Relaxed structures: P4/mbm Nb3B2(100) on Fm-3m Cu(110)

4 cells of Nb3B2(100) on 9 of Cu(110), with [010] along [1-11]; the film is strained by −0.2% and −0.3% in the plane and +0.3% along its normal. The learned potential PET-MAD placed the film on the substrate, for up to three pairs of terminations. DFT then relaxed up to 6 Å on each side of the interface, with the rest of the substrate held and the rest of the film rigid, and the same atoms of each slab alone.

The interface (32 B, 90 Cu and 48 Nb atoms), relaxed in r2SCAN+rVV10:
170
Lattice="-5.0479 3.5694 0 -7.5718 -10.7081 0 0 0 38.4" pbc="T T F"
Cu -8.83 -8.925 7.291
Cu -11.354 -5.356 7.291
Cu -8.83 -5.356 7.291
Cu -6.306 -5.356 7.291
Cu -8.83 -1.787 7.291
Cu -6.306 -1.787 7.291
Cu -3.782 -1.787 7.291
Cu -6.306 1.783 7.291
Cu -3.782 1.783 7.291
Cu -10.092 -7.141 8.426
Cu -7.568 -7.141 8.426
Cu -10.092 -3.571 8.426
Cu -7.568 -3.571 8.426
Cu -5.044 -3.571 8.426
Cu -7.568 -0.002 8.426
Cu -5.044 -0.002 8.426
Cu -2.52 -0.002 8.426
Cu -5.044 3.568 8.426
Cu -8.829 -8.923 9.723
Cu -11.353 -5.354 9.723
Cu -8.829 -5.354 9.723
Cu -6.305 -5.354 9.723
Cu -8.829 -1.785 9.723
Cu -6.305 -1.785 9.723
Cu -3.781 -1.784 9.723
Cu -6.305 1.785 9.723
Cu -3.781 1.785 9.723
Cu -10.094 -7.139 10.958
Cu -7.57 -7.139 10.958
Cu -10.094 -3.57 10.958
Cu -7.57 -3.57 10.958
Cu -5.046 -3.57 10.958
Cu -7.57 0 10.958
Cu -5.046 0 10.958
Cu -2.523 0 10.958
Cu -5.046 3.569 10.958
Cu -8.834 -8.924 12.197
Cu -6.31 -8.923 12.197
Cu -8.834 -5.354 12.197
Cu -6.31 -5.354 12.197
Cu -3.786 -5.354 12.197
Cu -6.31 -1.785 12.197
Cu -3.786 -1.785 12.197
Cu -1.262 -1.785 12.197
Cu -3.786 1.785 12.197
Cu -7.549 -7.177 13.433
Cu -5.063 0.014 13.447
Cu -5.024 3.554 13.431
Cu -10.06 -7.168 13.462
Cu -10.091 -3.585 13.514
Cu -7.587 -3.525 13.51
Cu -5.062 -3.533 13.46
Cu -2.559 -3.55 13.473
Cu -2.514 0.003 13.457
Cu -6.33 -5.339 14.62
Cu -8.801 -8.994 14.688
Cu -11.277 -5.45 14.717
Cu -8.792 -5.381 14.67
Cu -1.271 -1.753 14.698
Cu -6.361 -1.703 14.721
Cu -3.78 -1.681 14.723
Cu -3.763 1.765 14.665
Cu -3.856 -5.336 14.79
Cu -7.481 -7.303 15.857
Cu -5.019 -3.342 15.914
Cu -0.029 0.002 15.907
Cu -9.949 -7.322 15.989
Cu -2.6 -3.458 15.959
Cu -5.048 0.047 15.956
Cu -10.027 -3.691 16.117
Cu -7.533 -3.448 16.115
Cu -2.545 0.033 16.088
Cu -6.056 -5.254 16.904
Cu -8.627 -5.499 17.03
Cu -3.969 1.915 17.081
Cu -1.363 -1.876 17.224
Cu -11.16 -5.728 17.294
Cu -3.711 -5.157 17.307
Cu -6.315 -1.476 17.26
Cu -8.676 -9.277 17.522
Cu -3.793 -1.524 17.616
Cu -6.823 -7.089 18.093
Cu -5.293 -3.395 18.281
Cu -9.163 -7.247 18.643
Cu -3.148 0.609 18.743
Cu -7.295 -4.692 18.816
Cu -5.499 0.104 19.009
Cu -11.368 -7.736 19.19
Cu -9.658 -4.945 19.18
Cu -7.395 -2.352 19.209
Nb -3.058 -3.412 19.534
Nb -5.011 -5.981 19.596
Nb -1.286 -0.878 19.587
Nb -7.097 -8.899 19.769
B -10.088 -6.617 20.524
B -8.239 -3.905 20.497
B -6.29 -1.237 20.541
B -4.391 1.368 20.451
Nb -9.514 -9.046 20.911
Nb -7.629 -6.368 20.881
Nb -5.699 -3.679 20.932
Nb -3.806 -1.041 20.867
Nb -8.289 -1.852 21.749
Nb -6.372 0.8 21.714
Nb -12.081 -7.23 21.764
Nb -10.21 -4.527 21.763
B -5.61 -5.765 22.138
B -3.688 -3.094 22.142
B -1.82 -0.441 22.134
B -7.511 -8.451 22.179
Nb -9.475 -7.054 22.84
Nb -7.584 -4.379 22.822
Nb -5.668 -1.705 22.822
Nb -3.784 0.957 22.812
B -11.474 -5.644 23.497
B -9.577 -2.956 23.481
B -7.676 -0.283 23.482
B -5.793 2.377 23.484
Nb -8.808 -9.541 23.964
Nb -6.918 -6.853 23.962
Nb -5.019 -4.178 23.962
Nb -3.119 -1.508 23.955
Nb -11.331 -7.755 24.825
Nb -9.437 -5.07 24.823
Nb -7.544 -2.392 24.819
Nb -5.649 0.28 24.817
B -8.953 -7.425 25.283
B -7.06 -4.748 25.283
B -5.167 -2.071 25.283
B -3.274 0.606 25.283
Nb -6.959 -8.831 25.939
Nb -5.066 -6.154 25.939
Nb -3.173 -3.476 25.939
Nb -1.28 -0.799 25.939
B -10.019 -6.668 26.557
B -8.127 -3.991 26.557
B -6.234 -1.314 26.557
B -4.341 1.363 26.557
Nb -9.51 -9.037 27.046
Nb -7.617 -6.36 27.046
Nb -5.724 -3.683 27.046
Nb -3.831 -1.006 27.046
Nb -12.061 -7.233 27.901
Nb -10.168 -4.556 27.901
Nb -8.275 -1.879 27.901
Nb -6.382 0.799 27.901
B -7.483 -8.463 28.404
B -5.59 -5.786 28.404
B -3.697 -3.109 28.404
B -1.804 -0.432 28.404
Nb -9.473 -7.055 28.981
Nb -7.581 -4.377 28.981
Nb -5.688 -1.7 28.981
Nb -3.795 0.977 28.981
B -11.44 -5.663 29.648
B -9.547 -2.986 29.648
B -7.654 -0.309 29.648
B -5.761 2.368 29.648
Nb -8.771 -9.559 30.184
Nb -6.878 -6.882 30.184
Nb -4.985 -4.205 30.184
Nb -3.092 -1.528 30.184
Nb -11.252 -7.804 30.943
Nb -9.359 -5.127 30.943
Nb -7.466 -2.45 30.943
Nb -5.573 0.227 30.943
B -8.997 -7.393 31.182
B -7.104 -4.716 31.182
B -5.211 -2.039 31.182
B -3.318 0.638 31.182

The strained slab of P4/mbm Nb3B2(100) alone (32 B and 48 Nb atoms), relaxed in r2SCAN+rVV10:
80
Lattice="-5.0479 3.5694 0 -7.5718 -10.7081 0 0 0 25.6" pbc="T T F"
Nb -6.819 -8.924 7.092
Nb -4.926 -6.247 7.092
Nb -3.033 -3.57 7.092
Nb -1.14 -0.892 7.092
B -10.072 -6.623 7.904
B -8.179 -3.946 7.904
B -6.286 -1.269 7.904
B -4.393 1.408 7.904
Nb -9.551 -8.999 8.138
Nb -7.658 -6.322 8.138
Nb -5.765 -3.645 8.138
Nb -3.872 -0.968 8.138
Nb -12.081 -7.21 9.048
Nb -10.188 -4.533 9.048
Nb -8.295 -1.856 9.048
Nb -6.402 0.821 9.048
B -7.511 -8.434 9.422
B -5.618 -5.756 9.422
B -3.725 -3.08 9.422
B -1.832 -0.402 9.422
Nb -9.453 -7.06 10.148
Nb -7.56 -4.383 10.148
Nb -5.667 -1.706 10.148
Nb -3.774 0.971 10.148
B -11.475 -5.631 10.816
B -9.582 -2.954 10.816
B -7.689 -0.277 10.816
B -5.796 2.401 10.816
Nb -8.799 -9.531 11.252
Nb -6.906 -6.854 11.252
Nb -5.013 -4.177 11.252
Nb -3.12 -1.5 11.252
Nb -11.333 -7.739 12.129
Nb -9.44 -5.062 12.129
Nb -7.547 -2.385 12.129
Nb -5.654 0.292 12.129
B -8.954 -7.416 12.594
B -7.061 -4.739 12.594
B -5.168 -2.062 12.594
B -3.275 0.615 12.594
Nb -6.961 -8.821 13.25
Nb -5.068 -6.144 13.25
Nb -3.175 -3.467 13.25
Nb -1.282 -0.79 13.25
B -10.021 -6.659 13.869
B -8.128 -3.982 13.869
B -6.235 -1.305 13.869
B -4.342 1.372 13.869
Nb -9.511 -9.027 14.358
Nb -7.618 -6.35 14.358
Nb -5.725 -3.673 14.358
Nb -3.832 -0.996 14.358
Nb -12.062 -7.223 15.213
Nb -10.169 -4.546 15.213
Nb -8.276 -1.869 15.213
Nb -6.383 0.808 15.213
B -7.484 -8.453 15.716
B -5.592 -5.776 15.716
B -3.699 -3.099 15.716
B -1.806 -0.422 15.716
Nb -9.475 -7.045 16.293
Nb -7.582 -4.368 16.293
Nb -5.689 -1.691 16.293
Nb -3.796 0.986 16.293
B -11.441 -5.654 16.96
B -9.548 -2.977 16.96
B -7.655 -0.3 16.96
B -5.762 2.377 16.96
Nb -8.773 -9.55 17.496
Nb -6.88 -6.872 17.496
Nb -4.987 -4.195 17.496
Nb -3.094 -1.518 17.496
Nb -11.253 -7.795 18.255
Nb -9.36 -5.118 18.255
Nb -7.467 -2.441 18.255
Nb -5.574 0.236 18.255
B -8.998 -7.384 18.493
B -7.106 -4.707 18.493
B -5.213 -2.03 18.493
B -3.32 0.647 18.493

The interface (32 B, 90 Cu and 48 Nb atoms), relaxed in r2SCAN+rVV10:
170
Lattice="-5.0479 3.5694 0 -7.5718 -10.7081 0 0 0 38.4" pbc="T T F"
Cu -8.83 -8.925 7.246
Cu -11.354 -5.356 7.246
Cu -8.83 -5.356 7.246
Cu -6.306 -5.356 7.246
Cu -8.83 -1.787 7.246
Cu -6.306 -1.787 7.246
Cu -3.782 -1.787 7.246
Cu -6.306 1.783 7.246
Cu -3.782 1.783 7.246
Cu -10.092 -7.141 8.381
Cu -7.568 -7.141 8.381
Cu -10.092 -3.571 8.381
Cu -7.568 -3.571 8.381
Cu -5.044 -3.571 8.381
Cu -7.568 -0.002 8.381
Cu -5.044 -0.002 8.381
Cu -2.52 -0.002 8.381
Cu -5.044 3.568 8.381
Cu -8.829 -8.923 9.679
Cu -11.353 -5.354 9.679
Cu -8.829 -5.354 9.679
Cu -6.305 -5.354 9.679
Cu -8.829 -1.785 9.679
Cu -6.305 -1.785 9.679
Cu -3.781 -1.784 9.679
Cu -6.305 1.785 9.679
Cu -3.781 1.785 9.679
Cu -10.094 -7.139 10.914
Cu -7.57 -7.139 10.914
Cu -10.094 -3.57 10.914
Cu -7.57 -3.57 10.914
Cu -5.046 -3.57 10.914
Cu -7.57 0 10.914
Cu -5.046 0 10.914
Cu -2.523 0 10.914
Cu -5.046 3.569 10.914
Cu -8.834 -8.924 12.152
Cu -6.31 -8.923 12.152
Cu -8.834 -5.354 12.152
Cu -6.31 -5.354 12.152
Cu -3.786 -5.354 12.152
Cu -6.31 -1.785 12.152
Cu -3.786 -1.785 12.152
Cu -1.262 -1.785 12.152
Cu -3.786 1.785 12.152
Cu -5.027 -3.614 13.336
Cu -10.134 -7.109 13.431
Cu -7.576 -7.122 13.417
Cu -10.081 -3.619 13.411
Cu -7.551 -3.611 13.384
Cu -5.027 0.089 13.431
Cu -2.489 0.076 13.381
Cu -7.561 -0.024 13.494
Cu -0.028 -0.03 13.518
Cu -6.233 -1.817 14.524
Cu -3.652 -1.692 14.502
Cu -8.856 -8.784 14.666
Cu -6.325 -8.829 14.656
Cu -6.272 -5.467 14.69
Cu -8.728 -5.369 14.718
Cu -8.866 -1.919 14.651
Cu -3.816 1.869 14.946
Cu -6.289 1.664 14.963
Cu -4.723 -3.392 15.648
Cu -7.311 -3.502 15.812
Cu -2.43 0.015 15.78
Cu -10.148 -6.872 15.921
Cu -5.055 -0.257 15.873
Cu -7.618 -10.383 16.048
Cu -9.924 -3.749 16.063
Cu -7.459 -7.285 16.242
Cu -7.557 -0.666 16.161
Cu -5.497 -5.068 16.916
Cu -3.253 -1.944 16.914
Cu -9.419 -8.74 17.058
Cu -7.94 -5.149 17.368
Cu -5.907 -2.209 17.397
Cu -3.818 0.401 17.694
Cu -8.397 -2.661 17.818
Cu -10.243 -5.52 17.871
Cu -6.317 0.25 17.936
Cu -4.081 2.758 17.853
Cu -1.569 -0.751 18.153
Cu -3.861 -3.805 18.299
Cu -7.535 -9.257 18.381
Cu -5.903 -6.763 18.351
Cu -8.325 -6.949 18.935
Cu -6.326 -4.09 19.014
Cu -4.369 -1.421 19.114
Cu -2.394 1.394 19.267
B -4.398 -5.478 19.591
B -2.453 -2.723 19.619
B -6.244 -8.207 19.741
B -0.493 -0.071 19.766
Nb -8.904 -4.292 19.966
Nb -7.018 -1.548 19.952
Nb -5.061 1.159 20.032
Nb -10.747 -6.925 20.109
Nb -6.428 -6.03 20.884
Nb -4.511 -3.343 20.884
Nb -2.575 -0.654 20.907
Nb -8.235 -8.682 21.003
B -6.891 -3.656 21.288
B -4.981 -0.974 21.306
B -8.765 -6.34 21.361
B -3.061 1.692 21.38
Nb -8.85 -2.271 21.94
Nb -10.711 -4.939 22.022
Nb -6.948 0.409 21.96
Nb -5.037 3.079 22.034
B -5.789 -4.434 22.59
B -3.891 -1.757 22.602
B -7.663 -7.091 22.651
B -1.987 0.912 22.656
Nb -10.041 -7.433 23.136
Nb -8.155 -4.743 23.096
Nb -6.271 -2.08 23.07
Nb -4.372 0.584 23.102
Nb -7.527 -9.213 23.999
Nb -5.637 -6.526 23.975
Nb -3.752 -3.858 23.963
Nb -1.859 -1.19 23.983
B -10.189 -5.318 24.449
B -8.301 -2.64 24.422
B -6.412 0.025 24.426
B -4.516 2.702 24.452
Nb -8.198 -6.735 25.093
Nb -6.305 -4.058 25.093
Nb -4.412 -1.381 25.093
Nb -2.52 1.296 25.093
B -6.205 -8.142 25.748
B -4.312 -5.465 25.748
B -2.419 -2.788 25.748
B -0.526 -0.111 25.748
Nb -10.767 -6.927 26.18
Nb -8.874 -4.25 26.18
Nb -6.981 -1.573 26.18
Nb -5.088 1.104 26.18
Nb -8.242 -8.713 27.081
Nb -6.348 -6.035 27.081
Nb -4.456 -3.358 27.081
Nb -2.563 -0.681 27.081
B -8.718 -6.368 27.505
B -6.825 -3.691 27.505
B -4.932 -1.014 27.505
B -3.039 1.663 27.505
Nb -10.73 -4.944 28.192
Nb -8.837 -2.267 28.192
Nb -6.944 0.41 28.192
Nb -5.051 3.087 28.192
B -7.629 -7.138 28.883
B -5.736 -4.461 28.883
B -3.843 -1.784 28.883
B -1.95 0.893 28.883
Nb -9.996 -7.47 29.264
Nb -8.103 -4.793 29.264
Nb -6.21 -2.116 29.264
Nb -4.317 0.561 29.264
Nb -7.479 -9.25 30.149
Nb -5.586 -6.573 30.149
Nb -3.693 -3.896 30.149
Nb -1.8 -1.219 30.149
B -10.085 -5.4 30.405
B -8.192 -2.723 30.405
B -6.299 -0.046 30.405
B -4.406 2.631 30.405
Nb -8.312 -6.66 31.23
Nb -6.419 -3.983 31.23
Nb -4.526 -1.306 31.23
Nb -2.633 1.371 31.23

The strained slab of P4/mbm Nb3B2(100) alone (32 B and 48 Nb atoms), relaxed in r2SCAN+rVV10:
80
Lattice="-5.0479 3.5694 0 -7.5718 -10.7081 0 0 0 25.6" pbc="T T F"
B -6.178 -8.156 7.094
B -4.285 -5.479 7.094
B -2.392 -2.802 7.094
B -0.499 -0.125 7.094
Nb -10.859 -6.854 7.311
Nb -8.966 -4.177 7.311
Nb -7.073 -1.5 7.311
Nb -5.18 1.177 7.311
Nb -8.29 -8.67 8.073
Nb -6.397 -5.993 8.073
Nb -4.504 -3.316 8.072
Nb -2.611 -0.639 8.072
B -8.79 -6.309 8.589
B -6.898 -3.632 8.589
B -5.005 -0.954 8.589
B -3.112 1.722 8.589
Nb -10.73 -4.937 9.297
Nb -8.837 -2.26 9.297
Nb -6.944 0.417 9.297
Nb -5.051 3.094 9.297
B -7.677 -7.096 9.831
B -5.784 -4.419 9.831
B -3.891 -1.742 9.831
B -1.998 0.935 9.831
Nb -10.033 -7.438 10.359
Nb -8.14 -4.761 10.359
Nb -6.248 -2.084 10.359
Nb -4.355 0.593 10.359
Nb -7.555 -9.19 11.23
Nb -5.662 -6.513 11.23
Nb -3.769 -3.836 11.23
Nb -1.876 -1.158 11.23
B -10.197 -5.314 11.702
B -8.304 -2.637 11.702
B -6.411 0.04 11.702
B -4.518 2.717 11.702
Nb -8.206 -6.723 12.355
Nb -6.313 -4.046 12.355
Nb -4.42 -1.369 12.355
Nb -2.527 1.308 12.355
B -6.212 -8.13 13.01
B -4.319 -5.453 13.01
B -2.426 -2.776 13.01
B -0.533 -0.099 13.01
Nb -10.774 -6.915 13.442
Nb -8.881 -4.238 13.442
Nb -6.988 -1.561 13.442
Nb -5.095 1.116 13.442
Nb -8.249 -8.7 14.343
Nb -6.356 -6.023 14.343
Nb -4.463 -3.346 14.343
Nb -2.57 -0.669 14.343
B -8.725 -6.356 14.767
B -6.832 -3.679 14.767
B -4.939 -1.002 14.767
B -3.046 1.675 14.767
Nb -10.737 -4.932 15.454
Nb -8.844 -2.255 15.454
Nb -6.951 0.422 15.454
Nb -5.058 3.099 15.454
B -7.636 -7.126 16.146
B -5.743 -4.449 16.146
B -3.85 -1.772 16.146
B -1.957 0.905 16.146
Nb -10.003 -7.458 16.526
Nb -8.11 -4.781 16.526
Nb -6.217 -2.104 16.526
Nb -4.324 0.573 16.526
Nb -7.486 -9.238 17.411
Nb -5.593 -6.561 17.411
Nb -3.7 -3.884 17.411
Nb -1.807 -1.207 17.411
B -10.092 -5.388 17.667
B -8.199 -2.71 17.667
B -6.306 -0.034 17.667
B -4.413 2.644 17.667
Nb -8.319 -6.648 18.492
Nb -6.426 -3.97 18.492
Nb -4.533 -1.293 18.492
Nb -2.64 1.384 18.492

The interface (32 B, 90 Cu and 48 Nb atoms), relaxed in r2SCAN+rVV10:
170
Lattice="-5.0479 3.5694 0 -7.5718 -10.7081 0 0 0 38.4" pbc="T T F"
Cu -8.83 -8.925 7.285
Cu -11.354 -5.356 7.285
Cu -8.83 -5.356 7.285
Cu -6.306 -5.356 7.285
Cu -8.83 -1.787 7.285
Cu -6.306 -1.787 7.285
Cu -3.782 -1.787 7.285
Cu -6.306 1.783 7.285
Cu -3.782 1.783 7.285
Cu -10.092 -7.141 8.42
Cu -7.568 -7.141 8.42
Cu -10.092 -3.571 8.42
Cu -7.568 -3.571 8.42
Cu -5.044 -3.571 8.42
Cu -7.568 -0.002 8.42
Cu -5.044 -0.002 8.42
Cu -2.52 -0.002 8.42
Cu -5.044 3.568 8.42
Cu -8.829 -8.923 9.717
Cu -11.353 -5.354 9.717
Cu -8.829 -5.354 9.717
Cu -6.305 -5.354 9.717
Cu -8.829 -1.785 9.717
Cu -6.305 -1.785 9.717
Cu -3.781 -1.784 9.717
Cu -6.305 1.785 9.717
Cu -3.781 1.785 9.717
Cu -10.094 -7.139 10.952
Cu -7.57 -7.139 10.952
Cu -10.094 -3.57 10.952
Cu -7.57 -3.57 10.952
Cu -5.046 -3.57 10.952
Cu -7.57 0 10.952
Cu -5.046 0 10.952
Cu -2.523 0 10.952
Cu -5.046 3.569 10.952
Cu -8.834 -8.924 12.191
Cu -6.31 -8.923 12.191
Cu -8.834 -5.354 12.191
Cu -6.31 -5.354 12.191
Cu -3.786 -5.354 12.191
Cu -6.31 -1.785 12.191
Cu -3.786 -1.785 12.191
Cu -1.262 -1.785 12.191
Cu -3.786 1.785 12.191
Cu -7.592 -3.57 13.416
Cu -5.069 -3.531 13.435
Cu -5.053 0.004 13.435
Cu -10.074 -7.162 13.473
Cu -7.578 -7.153 13.48
Cu -10.091 -3.596 13.486
Cu -2.54 -3.538 13.459
Cu -2.516 0.002 13.453
Cu -5.038 3.556 13.465
Cu -6.326 -5.358 14.642
Cu -8.798 -8.981 14.746
Cu -11.337 -5.394 14.677
Cu -3.836 -5.301 14.651
Cu -1.272 -1.78 14.713
Cu -6.364 -1.721 14.689
Cu -3.77 -1.74 14.717
Cu -3.791 1.756 14.696
Cu -8.846 -5.386 14.823
Cu -7.626 -3.482 15.81
Cu -5.079 -3.438 15.881
Cu -5.106 -0.039 15.915
Cu -10.055 -7.283 15.98
Cu -7.586 -7.202 16.005
Cu -2.568 -3.528 16.049
Cu -2.505 0.03 16.005
Cu -5.046 3.506 16.044
Cu -5.058 -7.13 16.066
Cu -11.287 -5.455 17.043
Cu -6.429 -5.16 17.009
Cu -3.828 -5.292 17.069
Cu -1.397 -1.742 17.185
Cu -3.856 1.584 17.202
Cu -3.83 -1.679 17.345
Cu -6.395 -1.785 17.395
Cu -8.762 -9.029 17.592
Cu -8.855 -5.694 17.684
Cu -7.872 -3.536 18.178
Cu -6.648 -7.029 18.26
Cu -5.023 -3.721 18.262
Cu -5.293 0.12 18.346
Cu -10.616 -7.365 18.353
Cu -2.624 -3.401 19.08
Cu -0.62 -0.81 19.227
Cu -4.613 -6.131 19.294
Cu -6.55 -9.072 19.403
Nb -2.962 0.675 19.828
Nb -8.634 -7.406 19.955
Nb -6.744 -4.754 19.979
Nb -4.843 -1.917 19.969
B -4.455 -4.242 20.339
B -8.258 -9.689 20.402
B -6.342 -7.019 20.384
B -2.557 -1.584 20.353
Nb -9.364 -4.851 20.805
Nb -7.47 -2.143 20.793
Nb -11.252 -7.565 20.941
Nb -5.581 0.555 20.883
B -9.305 -8.938 21.625
B -7.407 -6.26 21.638
B -5.511 -3.529 21.613
B -3.602 -0.84 21.622
Nb -3.077 -3.25 22.036
Nb -6.862 -8.633 22.095
Nb -4.954 -5.945 22.057
Nb -1.193 -0.586 22.066
Nb -9.4 -6.828 22.933
Nb -7.513 -4.14 22.915
Nb -5.621 -1.461 22.926
Nb -3.719 1.204 22.945
B -9.867 -4.486 23.35
B -7.977 -1.799 23.341
B -11.77 -7.162 23.385
B -6.092 0.876 23.371
Nb -8.722 -9.32 24.05
Nb -6.82 -6.637 24.04
Nb -4.928 -3.956 24.03
Nb -3.043 -1.283 24.041
B -10.704 -7.91 24.69
B -8.811 -5.23 24.674
B -6.921 -2.555 24.668
B -5.031 0.121 24.685
Nb -11.192 -5.557 25.143
Nb -9.299 -2.879 25.143
Nb -7.406 -0.202 25.143
Nb -5.513 2.475 25.143
Nb -8.668 -7.342 26.03
Nb -6.775 -4.665 26.03
Nb -4.882 -1.988 26.03
Nb -2.99 0.689 26.03
B -8.18 -9.695 26.481
B -6.287 -7.019 26.481
B -4.394 -4.341 26.481
B -2.501 -1.664 26.481
Nb -11.243 -7.529 27.122
Nb -9.35 -4.852 27.122
Nb -7.457 -2.175 27.122
Nb -5.564 0.502 27.122
B -9.242 -8.945 27.79
B -7.35 -6.268 27.79
B -5.457 -3.591 27.79
B -3.564 -0.914 27.79
Nb -6.871 -8.613 28.237
Nb -4.978 -5.935 28.237
Nb -3.085 -3.259 28.237
Nb -1.193 -0.581 28.237
Nb -9.399 -6.827 29.081
Nb -7.506 -4.15 29.081
Nb -5.613 -1.473 29.081
Nb -3.72 1.204 29.081
B -11.835 -7.111 29.498
B -9.942 -4.434 29.498
B -8.049 -1.757 29.498
B -6.156 0.92 29.498
Nb -8.716 -9.314 30.363
Nb -6.823 -6.637 30.363
Nb -4.93 -3.96 30.363
Nb -3.037 -1.283 30.363
B -10.779 -7.857 30.683
B -8.886 -5.18 30.683
B -6.993 -2.503 30.683
B -5.101 0.174 30.683
Nb -11.056 -5.653 31.18
Nb -9.163 -2.976 31.18
Nb -7.27 -0.299 31.18
Nb -5.377 2.378 31.18

The strained slab of P4/mbm Nb3B2(100) alone (32 B and 48 Nb atoms), relaxed in r2SCAN+rVV10:
80
Lattice="-5.0479 3.5694 0 -7.5718 -10.7081 0 0 0 25.6" pbc="T T F"
Nb -8.584 -7.406 7.211
Nb -6.691 -4.729 7.211
Nb -4.798 -2.052 7.211
Nb -2.905 0.625 7.211
B -8.317 -9.602 7.681
B -6.424 -6.925 7.681
B -4.531 -4.248 7.681
B -2.638 -1.571 7.681
Nb -11.31 -7.485 8.016
Nb -9.417 -4.808 8.016
Nb -7.524 -2.131 8.016
Nb -5.631 0.546 8.016
B -9.368 -8.858 8.885
B -7.476 -6.181 8.885
B -5.583 -3.505 8.885
B -3.69 -0.827 8.885
Nb -6.874 -8.614 9.281
Nb -4.981 -5.938 9.281
Nb -3.088 -3.261 9.281
Nb -1.195 -0.583 9.281
Nb -9.434 -6.804 10.139
Nb -7.541 -4.127 10.139
Nb -5.649 -1.45 10.139
Nb -3.756 1.227 10.139
B -11.784 -7.15 10.571
B -9.891 -4.473 10.571
B -7.998 -1.796 10.571
B -6.105 0.881 10.571
Nb -8.737 -9.305 11.253
Nb -6.844 -6.628 11.253
Nb -4.951 -3.951 11.253
Nb -3.058 -1.274 11.253
B -10.726 -7.899 11.89
B -8.833 -5.221 11.89
B -6.94 -2.545 11.89
B -5.047 0.133 11.89
Nb -11.214 -5.546 12.358
Nb -9.321 -2.869 12.358
Nb -7.428 -0.192 12.358
Nb -5.535 2.485 12.358
Nb -8.69 -7.331 13.245
Nb -6.797 -4.654 13.245
Nb -4.904 -1.977 13.245
Nb -3.011 0.7 13.245
B -8.201 -9.685 13.695
B -6.308 -7.008 13.695
B -4.415 -4.33 13.695
B -2.522 -1.653 13.695
Nb -11.264 -7.518 14.337
Nb -9.371 -4.841 14.337
Nb -7.478 -2.164 14.337
Nb -5.585 0.513 14.337
B -9.264 -8.934 15.005
B -7.371 -6.257 15.005
B -5.478 -3.58 15.005
B -3.585 -0.903 15.005
Nb -6.893 -8.602 15.452
Nb -5 -5.925 15.452
Nb -3.107 -3.248 15.452
Nb -1.214 -0.571 15.452
Nb -9.42 -6.816 16.296
Nb -7.527 -4.139 16.296
Nb -5.634 -1.462 16.296
Nb -3.741 1.215 16.296
B -11.857 -7.1 16.713
B -9.964 -4.423 16.713
B -8.071 -1.746 16.713
B -6.178 0.931 16.713
Nb -8.737 -9.303 17.578
Nb -6.844 -6.626 17.578
Nb -4.952 -3.949 17.578
Nb -3.058 -1.272 17.578
B -10.801 -7.846 17.898
B -8.908 -5.169 17.898
B -7.015 -2.492 17.898
B -5.122 0.185 17.898
Nb -11.078 -5.642 18.395
Nb -9.185 -2.965 18.395
Nb -7.292 -0.288 18.395
Nb -5.399 2.389 18.395
